Relaxed surfaces of RhFe12 (R-3)

Miller indices refer to the conventional cell with roughly a = 14.7 Å, c = 2.5 Å. A slab's termination, or an adsorbate's site, needn't be the most stable one. Unless it was free, the lattice is the bulk crystal's, which may come from another functional.

A (41-50) slab (48 Fe and 4 Rh atoms, net moment 137.5 μB), relaxed in r2SCAN:
52
Lattice="2.5282 0 0 -0.8427 22.3686 0 0 0 25.1822" pbc="T T F"
Fe 1.788 12.398 7.278
Fe 0.829 10.099 7.461
Fe 0.014 7.755 7.683
Fe 1.741 5.428 7.885
Fe 0.996 3.068 8.074
Fe 0.094 0.79 8.238
Rh 0.865 20.791 8.464
Fe -0.038 18.423 8.649
Fe 1.628 16.114 8.819
Fe 0.731 13.81 9.016
Fe -0.014 11.425 9.306
Fe 1.678 9.098 9.537
Fe 0.875 6.756 9.732
Fe 0.083 4.4 9.94
Fe 1.778 2.061 10.154
Fe 0.044 22.142 10.386
Fe 1.688 19.777 10.588
Fe 0.804 17.479 10.746
Fe -0.07 15.181 10.95
Rh 1.62 12.812 11.216
Fe 0.809 10.418 11.449
Fe 0.006 8.098 11.643
Fe 1.734 5.766 11.815
Fe 0.93 3.38 12.042
Fe 0.058 1.09 12.309
Fe 0.859 21.141 12.487
Fe -0.016 18.803 12.696
Fe 1.628 16.485 12.873
Fe 0.756 14.195 13.14
Fe -0.048 11.809 13.367
Fe 1.679 9.478 13.539
Fe 0.876 7.157 13.733
Rh 0.065 4.763 13.966
Fe 1.755 2.394 14.232
Fe 0.882 0.096 14.436
Fe 1.682 20.167 14.594
Fe 0.799 17.802 14.796
Fe -0.092 15.514 15.028
Fe 1.602 13.175 15.242
Fe 0.81 10.819 15.45
Fe 0.008 8.477 15.645
Fe 1.699 6.15 15.876
Fe 0.954 3.765 16.166
Fe 0.058 1.462 16.363
Fe 0.88 21.521 16.533
Rh -0.023 19.153 16.718
Fe 1.592 16.786 16.944
Fe 0.69 14.508 17.108
Fe -0.055 12.147 17.297
Fe 1.672 9.82 17.499
Fe 0.856 7.477 17.721
Fe -0.102 5.177 17.904

A (11-20) slab (24 Fe and 2 Rh atoms, net moment 68.5 μB), relaxed in r2SCAN with the first 10 atoms held:
26
Lattice="2.5282 0 0 0.8427 8.4545 0 0 0 28.3934" pbc="T T F"
Fe 1.69 8.121 11.639
Fe 2.535 1.91 12.2
Rh 1.685 4.227 12.77
Fe 0.836 6.545 13.341
Fe 1.681 0.334 13.902
Fe 0.836 2.574 14.492
Fe 2.535 4.892 15.062
Fe 1.681 7.154 15.577
Fe 2.524 0.967 16.154
Fe 1.69 3.26 16.708
Fe 2.687 6.812 7.256
Fe 0.843 0.602 7.759
Fe 2.517 2.905 8.241
Fe 1.651 5.178 8.814
Fe 0.868 7.47 9.409
Fe 1.689 1.298 9.951
Fe 0.828 3.562 10.462
Fe 2.531 5.87 11.058
Fe 0.852 5.539 17.287
Fe 2.53 7.785 17.826
Fe 0.828 1.643 18.389
Fe 2.504 3.905 18.934
Fe 1.735 6.164 19.58
Rh 2.511 0.01 20.091
Fe 1.623 2.332 20.627
Fe 0.647 4.527 21.118

A (13-41) slab (60 Fe and 5 Rh atoms, net moment 171.8 μB), relaxed in r2SCAN:
65
Lattice="8.6209 0 0 -3.3218 8.8431 0 0 0 22.6109" pbc="T T F"
Rh 1.456 4.086 7.084
Fe 6.75 0.812 7.242
Fe -0.961 3.495 7.245
Fe 3.901 4.866 7.226
Fe 0.056 6.242 7.228
Fe 2.492 6.957 7.186
Fe 4.359 0.087 7.293
Fe 0.508 1.431 7.262
Fe 2.944 2.095 7.257
Fe 5.298 2.829 7.286
Fe 6.288 5.564 7.291
Fe 4.879 7.599 7.272
Fe -1.35 8.288 7.271
Rh 1.971 5.539 9.186
Fe 2.966 8.313 9.24
Fe 0.051 0.13 9.279
Fe 2.437 0.817 9.281
Fe 4.849 1.475 9.286
Fe 7.238 2.171 9.267
Fe 1.001 2.828 9.251
Fe 3.429 3.493 9.25
Fe 5.792 4.204 9.273
Fe -0.456 4.88 9.251
Fe 4.409 6.258 9.257
Fe -1.831 6.94 9.276
Fe 0.539 7.629 9.269
Fe 4.347 0.181 11.317
Fe 6.777 0.861 11.302
Fe 0.54 1.509 11.312
Fe 2.928 2.2 11.301
Fe 5.337 2.861 11.31
Fe -0.896 3.551 11.299
Fe 1.488 4.2 11.309
Fe 3.918 4.88 11.294
Fe 6.284 5.587 11.3
Fe 0.036 6.255 11.302
Rh 2.472 6.952 11.305
Fe 4.907 7.648 11.309
Fe -1.341 8.317 11.311
Fe 2.473 0.857 13.338
Fe 1.026 2.89 13.344
Fe 3.416 3.586 13.325
Fe 5.827 4.244 13.33
Fe -0.407 4.931 13.332
Fe 4.404 6.275 13.342
Fe -1.847 6.964 13.335
Fe 0.1 0.181 13.36
Fe 4.836 1.568 13.361
Fe 7.264 2.233 13.36
Fe 1.977 5.591 13.371
Fe 0.534 7.646 13.354
Rh 2.972 8.365 13.425
Fe 2.966 2.232 15.324
Fe -0.864 3.63 15.349
Fe 3.906 4.974 15.318
Fe 6.293 5.616 15.339
Fe 0.064 6.304 15.339
Fe -1.345 8.34 15.32
Fe 4.364 0.195 15.385
Fe 0.605 1.565 15.366
Fe 5.321 2.965 15.354
Fe 1.514 4.249 15.369
Fe 2.451 6.947 15.425
Fe 4.887 7.662 15.383
Rh 6.809 0.975 15.527

A (10-10) slab (36 Fe and 3 Rh atoms, net moment 103.1 μB), relaxed in r2SCAN:
39
Lattice="2.5282 0 0 0 14.6437 0 0 0 26.6143" pbc="T T F"
Fe 0.982 6.793 7.248
Fe 1.85 12.886 7.554
Fe 0.051 4.574 7.818
Fe 0.829 10.683 8.107
Fe 1.743 2.319 8.45
Fe 2.458 8.458 8.744
Rh 0.848 0.037 9.023
Fe 1.708 6.216 9.439
Fe 0.024 12.343 9.745
Fe 0.862 3.951 10.058
Fe 1.663 10.124 10.378
Fe 0.005 1.733 10.722
Fe 0.82 7.898 11.006
Fe 1.696 14.086 11.361
Fe 0.012 5.597 11.673
Fe 0.848 11.844 12.01
Fe 1.688 3.381 12.343
Fe 2.519 9.62 12.637
Fe 0.85 1.126 12.974
Rh 1.685 7.322 13.307
Fe 2.521 13.518 13.64
Fe 0.852 5.023 13.977
Fe 1.683 11.263 14.271
Fe 2.523 2.799 14.605
Fe 0.831 9.047 14.941
Fe 1.675 0.558 15.253
Fe 0.023 6.746 15.608
Fe 0.838 12.911 15.892
Fe 1.708 4.519 16.236
Fe 2.509 10.693 16.556
Fe 0.819 2.301 16.87
Fe 1.663 8.427 17.175
Rh 2.523 14.607 17.591
Fe 0.913 6.185 17.87
Fe 1.628 12.324 18.164
Fe 0.014 3.96 18.507
Fe 0.792 10.07 18.796
Fe 1.521 1.758 19.061
Fe 2.389 7.851 19.366

A (52-70) slab (72 Fe and 6 Rh atoms, net moment 205 μB), relaxed in r2SCAN:
78
Lattice="2.5282 0 0 0.8427 30.4832 0 0 0 24.5686" pbc="T T F"
Fe 2.453 14.083 7.235
Fe 0.785 16.412 7.242
Fe 1.685 18.722 7.182
Fe 2.456 21.14 7.182
Fe 1.666 25.759 7.245
Fe 0.067 0.051 7.25
Fe 0.945 2.349 7.274
Fe 1.734 4.691 7.289
Fe 2.563 7.022 7.28
Fe 0.875 9.346 7.26
Fe 1.661 11.715 7.256
Fe 0.788 23.454 7.254
Rh 2.543 28.146 7.266
Fe 2.526 10.524 9.197
Fe 0.797 12.917 9.185
Fe 1.642 15.237 9.228
Fe 2.492 17.553 9.226
Rh 0.815 19.938 9.208
Fe 1.659 22.325 9.234
Fe 1.742 1.159 9.259
Fe 2.58 3.506 9.258
Fe 0.873 5.858 9.252
Fe 1.701 8.192 9.252
Fe 2.508 24.644 9.259
Fe 0.849 26.949 9.286
Fe 1.711 29.333 9.288
Fe 0.886 2.313 11.258
Fe 1.707 4.697 11.251
Fe 2.535 7.019 11.28
Fe 0.829 9.34 11.268
Rh 1.658 11.73 11.256
Fe 2.498 14.117 11.253
Fe 0.818 16.432 11.255
Fe 1.677 18.746 11.285
Fe 2.509 21.131 11.289
Fe 0.835 23.449 11.27
Fe 1.688 25.786 11.303
Fe 2.545 28.138 11.287
Fe 0.873 30.478 11.305
Fe 1.716 1.124 13.316
Rh 2.555 3.511 13.312
Fe 0.856 5.901 13.301
Fe 1.679 8.223 13.289
Fe 2.506 10.544 13.317
Fe 0.799 12.929 13.311
Fe 1.656 15.247 13.263
Fe 2.511 17.586 13.282
Fe 0.841 19.938 13.266
Fe 1.693 22.276 13.298
Fe 2.547 24.594 13.279
Fe 0.851 26.979 13.284
Fe 1.71 29.293 13.314
Fe 0.043 0.004 15.341
Fe 2.512 7.049 15.317
Fe 0.813 9.384 15.317
Fe 1.634 11.735 15.31
Fe 2.472 14.083 15.31
Fe 0.817 16.392 15.281
Fe 1.679 18.776 15.283
Fe 2.548 21.081 15.31
Fe 0.869 23.4 15.335
Fe 2.564 28.172 15.343
Fe 0.888 2.325 15.383
Fe 1.688 4.718 15.371
Rh 1.713 25.786 15.361
Fe 1.761 1.159 17.333
Fe 2.553 3.527 17.312
Fe 0.811 5.896 17.309
Fe 1.651 8.22 17.288
Fe 2.479 10.551 17.28
Fe 0.74 12.893 17.295
Fe 1.619 15.191 17.318
Rh 2.513 17.579 17.302
Fe 0.862 19.966 17.324
Fe 1.74 22.271 17.315
Fe 1.744 29.313 17.327
Fe 2.601 24.585 17.386
Fe 0.843 27.003 17.387

A (14-50) slab (48 Fe and 4 Rh atoms, net moment 138.7 μB), relaxed in r2SCAN with the first 20 atoms held:
52
Lattice="2.5282 0 0 0.8427 22.3686 0 0 0 25.1662" pbc="T T F"
Fe 2.535 18.103 10.533
Fe 2.533 22.119 10.777
Fe 1.681 3.8 10.982
Fe 1.692 7.866 11.235
Fe 1.681 11.928 11.414
Rh 1.685 15.978 11.619
Fe 1.69 20.027 11.824
Fe 0.836 1.72 12.003
Fe 0.847 5.786 12.256
Fe 0.838 9.836 12.461
Fe 0.836 13.852 12.705
Fe 0.836 17.981 12.917
Fe 0.849 21.963 13.089
Fe 2.535 3.723 13.301
Fe 2.533 7.74 13.544
Fe 2.524 11.789 13.749
Fe 2.535 15.855 14.002
Fe 2.524 19.917 14.181
Rh 1.685 1.598 14.386
Fe 1.69 5.647 14.592
Fe 2.698 20.355 7.271
Fe 1.897 1.958 7.436
Fe 1.894 5.938 7.681
Fe 1.891 10.14 7.887
Fe 1.894 14.13 8.056
Fe 1.732 18.228 8.217
Fe 1.661 22.282 8.42
Fe 0.822 3.9 8.619
Rh 0.906 7.991 8.806
Fe 0.824 12.067 9.027
Fe 0.8 16.096 9.192
Fe 0.875 20.18 9.502
Fe 2.529 1.841 9.71
Fe 2.555 5.853 9.94
Fe 2.557 10.001 10.154
Fe 2.55 13.992 10.327
Fe 1.675 9.71 14.788
Fe 1.674 13.777 15.022
Fe 1.676 17.822 15.234
Fe 1.655 21.832 15.464
Fe 0.797 3.581 15.674
Fe 0.884 7.591 15.917
Fe 0.864 11.716 16.142
Fe 0.882 15.752 16.35
Fe 0.862 19.763 16.555
Fe 2.542 1.427 16.801
Fe 2.468 5.506 16.921
Rh 2.413 9.592 17.091
Fe 2.343 13.695 17.286
Fe 2.318 17.703 17.512
Fe 2.303 21.712 17.724
Fe 1.498 3.387 17.907

A (3-1-21) slab (60 Fe and 5 Rh atoms, net moment 173.8 μB), relaxed in r2SCAN:
65
Lattice="8.4964 0 0 -3.8721 8.2371 0 0 0 25.3236" pbc="T T F"
Fe 1.769 5.058 7.322
Fe 5.693 3.87 7.471
Fe 1.038 2.631 7.596
Fe 4.809 1.478 7.729
Fe 0.281 0.185 7.9
Rh 4.123 5.877 8.055
Fe 0.381 7.183 8.099
Fe -0.484 4.808 8.392
Fe 3.382 3.518 8.504
Fe 7.291 2.397 8.685
Fe 2.634 1.173 8.888
Fe 6.501 0.066 8.965
Fe -1.894 7.054 9.152
Fe 1.943 5.944 9.466
Fe 5.844 4.741 9.621
Fe 1.223 3.593 9.769
Fe 5.101 2.404 9.912
Fe 0.484 1.237 10.069
Fe 4.38 0.043 10.252
Rh 4.37 7.07 10.354
Fe -0.251 5.929 10.622
Fe 3.635 4.685 10.791
Fe -0.957 3.557 10.957
Fe 2.913 2.36 11.116
Fe 6.782 1.218 11.265
Fe 2.209 0.01 11.439
Fe 2.166 7.085 11.654
Fe -2.41 5.878 11.822
Fe 1.466 4.737 11.99
Fe 5.344 3.537 12.146
Fe 0.749 2.393 12.308
Fe 4.629 1.173 12.478
Rh 0 0 12.662
Fe -0.004 7.064 12.845
Fe 3.875 5.844 13.016
Fe -0.72 4.7 13.178
Fe 3.158 3.5 13.334
Fe 7.034 2.359 13.502
Fe 2.458 1.152 13.67
Fe 2.415 8.227 13.885
Fe -2.158 7.019 14.059
Fe 1.711 5.877 14.208
Fe 5.581 4.68 14.366
Fe 0.989 3.553 14.533
Fe 4.875 2.308 14.702
Rh 0.254 1.167 14.97
Fe 0.244 8.194 15.072
Fe 4.14 7 15.255
Fe -0.476 5.833 15.412
Fe 3.402 4.644 15.554
Fe -1.22 3.496 15.703
Fe 2.681 2.293 15.857
Fe 6.518 1.183 16.172
Fe 1.99 7.064 16.435
Fe -1.877 8.171 16.359
Fe -2.667 5.84 16.639
Fe 1.242 4.719 16.82
Fe 5.109 3.429 16.932
Fe 4.243 1.054 17.224
Rh 0.502 2.36 17.268
Fe 4.343 8.052 17.423
Fe -0.185 6.759 17.595
Fe 3.586 5.606 17.728
Fe -1.069 4.367 17.853
Fe 2.855 3.179 18.002

A (4-3-11) slab (60 Fe and 5 Rh atoms, net moment 173.2 μB), relaxed in r2SCAN with the first 25 atoms held:
65
Lattice="8.6209 0 0 3.3218 8.8431 0 0 0 24.4584" pbc="T T F"
Fe 7.177 4.547 10.333
Fe 5.271 6.675 10.511
Rh 0 0 10.641
Fe 6.672 2.168 10.772
Fe 4.765 4.296 10.949
Fe 2.836 6.405 11.13
Fe 9.504 8.584 11.276
Fe 4.309 1.898 11.426
Fe 2.377 4.032 11.591
Fe 9.072 6.201 11.745
Fe 7.14 8.336 11.91
Fe 1.944 1.65 12.06
Fe 8.612 3.828 12.206
Fe 6.683 5.938 12.386
Fe 4.777 8.066 12.564
Rh 8.127 1.39 12.694
Fe 6.177 3.558 12.825
Fe 4.271 5.686 13.002
Fe 10.963 7.796 13.183
Fe 5.688 1.131 13.329
Fe 3.815 3.288 13.479
Fe 10.503 5.423 13.644
Fe 8.577 7.592 13.798
Fe 3.323 0.883 13.963
Fe 1.45 3.04 14.113
Fe 10.554 6.068 7.322
Fe 8.668 8.041 7.493
Fe 3.415 1.339 7.654
Fe 1.506 3.477 7.785
Fe 8.186 5.611 7.867
Fe 6.278 7.764 7.988
Fe 1.01 1.049 8.145
Fe 7.702 3.19 8.311
Fe 5.785 5.333 8.469
Rh 3.854 7.382 8.481
Fe 7.171 0.787 8.703
Fe 5.255 2.942 8.869
Fe 3.365 4.97 9.033
Fe 10.026 7.238 9.284
Fe 4.816 0.533 9.412
Fe 2.866 2.636 9.583
Fe 9.583 4.826 9.71
Fe 7.63 6.953 9.875
Fe 2.424 0.251 10.023
Fe 9.093 2.438 10.167
Fe 8.125 5.223 14.273
Fe 6.194 7.324 14.421
Fe 0.967 0.611 14.613
Rh 7.62 2.814 14.797
Fe 5.696 4.946 14.875
Fe 3.781 7.048 15.018
Fe 7.151 0.341 15.19
Fe 5.17 2.552 15.38
Fe 3.307 4.657 15.563
Fe 10.028 6.788 15.701
Fe 4.804 0.147 15.836
Fe 2.81 2.248 15.983
Fe 9.478 4.397 16.176
Fe 7.587 6.621 16.297
Fe 5.712 8.631 16.452
Fe 9.079 1.935 16.66
Fe 5.124 6.235 16.818
Rh 7.05 4.277 16.878
Fe 3.26 8.377 16.935
Fe 6.651 1.68 17.103

A (21-31) slab (60 Fe and 5 Rh atoms, net moment 172.9 μB), relaxed in r2SCAN with the first 25 atoms held:
65
Lattice="8.4964 0 0 3.8721 8.2371 0 0 0 25.3206" pbc="T T F"
Fe 2.222 1 10.594
Fe 7.747 7.406 10.757
Fe 9.457 5.607 10.923
Fe 2.661 3.782 11.112
Fe 4.371 1.983 11.279
Fe 6.024 0.153 11.442
Fe 3.127 6.557 11.642
Fe 4.834 4.783 11.793
Fe 6.517 2.995 11.953
Rh 8.246 1.153 12.136
Fe 5.35 7.547 12.319
Fe 7.033 5.759 12.479
Fe 8.74 3.986 12.63
Fe 1.971 2.152 12.83
Fe 3.624 0.322 12.993
Fe 9.206 6.76 13.16
Fe 2.41 4.935 13.349
Fe 4.12 3.136 13.515
Fe 5.773 1.305 13.678
Fe 11.372 7.709 13.879
Fe 4.583 5.935 14.029
Fe 6.266 4.147 14.189
Rh 7.995 2.305 14.372
Fe 1.227 0.463 14.556
Fe 6.782 6.912 14.715
Fe 3.445 4.425 7.319
Fe 5.221 2.598 7.442
Fe 6.975 0.745 7.609
Rh 4.093 6.993 7.567
Fe 5.782 5.195 7.88
Fe 9.253 1.716 8.122
Fe 7.491 3.428 8.087
Fe 6.269 8.077 8.323
Fe 7.952 6.25 8.527
Fe 9.731 4.478 8.691
Fe 2.921 2.614 8.881
Fe 4.62 0.783 9.029
Fe 10.14 7.192 9.183
Fe 3.387 5.436 9.44
Fe 5.07 3.631 9.595
Fe 6.764 1.818 9.745
Rh 3.882 8.221 9.832
Fe 5.608 6.405 10.073
Fe 7.286 4.61 10.251
Fe 8.997 2.823 10.388
Fe 8.484 5.113 14.889
Fe 1.716 3.283 15.074
Fe 3.371 1.447 15.213
Fe 8.971 7.883 15.377
Fe 10.672 6.065 15.557
Fe 3.897 4.269 15.723
Fe 5.559 2.446 15.838
Fe 7.252 0.655 16.126
Fe 4.33 7.122 16.252
Fe 6.011 5.322 16.453
Rh 7.752 3.517 16.736
Fe 0.974 1.636 16.804
Fe 6.541 8.041 16.954
Fe 8.273 6.26 17.089
Fe 10.018 4.444 17.279
Fe 3.214 2.607 17.386
Fe 4.928 0.79 17.482
Fe 10.521 7.095 17.708
Fe 3.791 5.303 17.864
Fe 5.49 3.389 17.982

A (02-21) slab (60 Fe and 5 Rh atoms, net moment 172.1 μB), relaxed in r2SCAN with the first 23 atoms held:
65
Lattice="8.6209 0 0 -3.8161 7.7303 0 0 0 25.9237" pbc="T T F"
Fe 3.86 4.067 10.972
Fe 6.248 4.737 11.149
Fe 0.039 5.379 11.321
Fe 2.428 6.049 11.499
Fe 4.813 6.663 11.708
Fe -1.373 7.319 11.867
Fe 4.806 0.273 12.047
Fe 7.171 0.928 12.233
Rh 0.989 1.591 12.41
Fe 3.427 2.253 12.586
Fe 5.792 2.908 12.772
Fe -0.466 3.592 12.952
Fe 1.969 4.248 13.111
Fe 4.354 4.862 13.32
Fe -1.878 5.532 13.498
Fe 0.534 6.175 13.67
Fe 2.922 6.845 13.847
Fe -3.313 7.459 14.057
Fe 2.938 0.384 14.215
Fe 5.301 1.069 14.396
Fe 7.665 1.724 14.581
Rh 1.483 2.386 14.758
Fe 3.922 3.048 14.935
Fe -2.271 5.671 7.374
Fe 0.096 6.427 7.495
Rh -3.768 7.701 7.584
Fe 2.457 7.117 7.652
Fe 2.453 0.62 7.933
Fe 4.817 1.302 8.146
Fe 7.196 1.98 8.223
Fe 1.016 2.674 8.41
Fe 3.389 3.268 8.623
Fe 5.752 3.878 8.906
Fe -0.49 4.535 8.974
Fe 1.903 5.221 9.141
Fe 4.315 5.863 9.252
Fe -1.867 6.513 9.537
Fe 0.509 7.202 9.73
Fe 6.699 0.128 9.886
Rh 0.492 0.779 9.994
Fe 2.926 1.46 10.242
Fe 5.301 2.097 10.454
Fe -0.95 2.776 10.608
Fe 1.472 3.443 10.758
Fe 6.288 3.693 15.114
Fe 0.03 4.369 15.298
Fe 2.452 5.029 15.461
Fe 4.832 5.642 15.653
Fe -1.4 6.312 15.809
Fe 0.998 6.978 15.986
Fe 3.387 7.627 16.159
Fe 0.979 0.524 16.367
Fe 3.421 1.236 16.65
Fe 5.834 1.885 16.722
Fe -0.407 2.539 16.945
Rh 1.992 3.248 17.212
Fe 4.401 3.823 17.288
Fe -1.87 4.479 17.423
Fe 0.493 5.18 17.624
Fe 2.901 5.834 17.757
Fe 5.271 6.438 17.943
Fe -0.994 7.018 18.081
Fe 5.186 0.005 18.215
Fe 7.585 0.656 18.399
Fe 1.374 1.234 18.556

A (10-11) slab (60 Fe and 5 Rh atoms, net moment 172.5 μB), relaxed in r2SCAN with the first 23 atoms held:
65
Lattice="8.4964 0 0 -4.1228 7.4291 0 0 0 26.539" pbc="T T F"
Fe 4.12 0.328 11.179
Rh 3.872 6.577 11.363
Fe -0.749 5.398 11.548
Fe 3.127 4.186 11.743
Fe -1.463 3.046 11.931
Fe 2.41 1.864 12.129
Fe 6.266 0.73 12.326
Fe -2.403 6.957 12.519
Fe 1.4 5.771 12.686
Fe 5.35 4.57 12.88
Fe 0.71 3.435 13.077
Fe 4.583 2.253 13.275
Fe -0.007 1.113 13.463
Fe -0.254 7.331 13.658
Rh 3.621 6.151 13.842
Fe -1 4.972 14.027
Fe 2.876 3.76 14.222
Fe 6.782 2.62 14.41
Fe 2.159 1.438 14.608
Fe 6.015 0.304 14.805
Fe -2.653 6.532 14.998
Fe 1.149 5.345 15.166
Fe 5.099 4.144 15.359
Fe 2.853 2.665 7.421
Fe 6.789 1.546 7.591
Fe 2.247 0.245 7.679
Fe 1.837 6.567 7.807
Fe -2.666 5.271 7.98
Fe 1.061 4.256 8.194
Fe 5.058 3.042 8.473
Fe 0.581 1.912 8.56
Fe 4.379 0.773 8.731
Rh 4.147 7 8.727
Fe -0.516 5.88 9.092
Fe 3.348 4.637 9.155
Fe -1.2 3.479 9.366
Fe 2.663 2.291 9.718
Fe 6.54 1.132 9.88
Fe -2.175 7.364 10.063
Fe 1.658 6.19 10.212
Fe 5.582 4.998 10.398
Fe 0.953 3.867 10.613
Fe 4.848 2.685 10.838
Fe 0.243 1.531 10.999
Fe 0.457 2.996 15.528
Fe 4.324 1.826 15.719
Fe -0.261 0.653 15.94
Fe -0.489 6.906 16.133
Rh 3.363 5.713 16.389
Fe -1.225 4.561 16.478
Fe 2.604 3.334 16.68
Fe 6.511 2.199 16.823
Fe 1.886 0.988 17.182
Fe 1.659 7.289 17.382
Fe -2.88 6.049 17.474
Fe 0.938 4.904 17.719
Fe 0.105 2.594 17.949
Fe 4.807 3.748 17.876
Fe 4.117 1.477 18.081
Fe 8.094 0.235 18.386
Fe -0.701 6.607 18.526
Fe -1.481 4.256 18.861
Rh 3.135 5.284 18.922
Fe 2.307 2.886 18.979
Fe 6.327 1.825 19.12
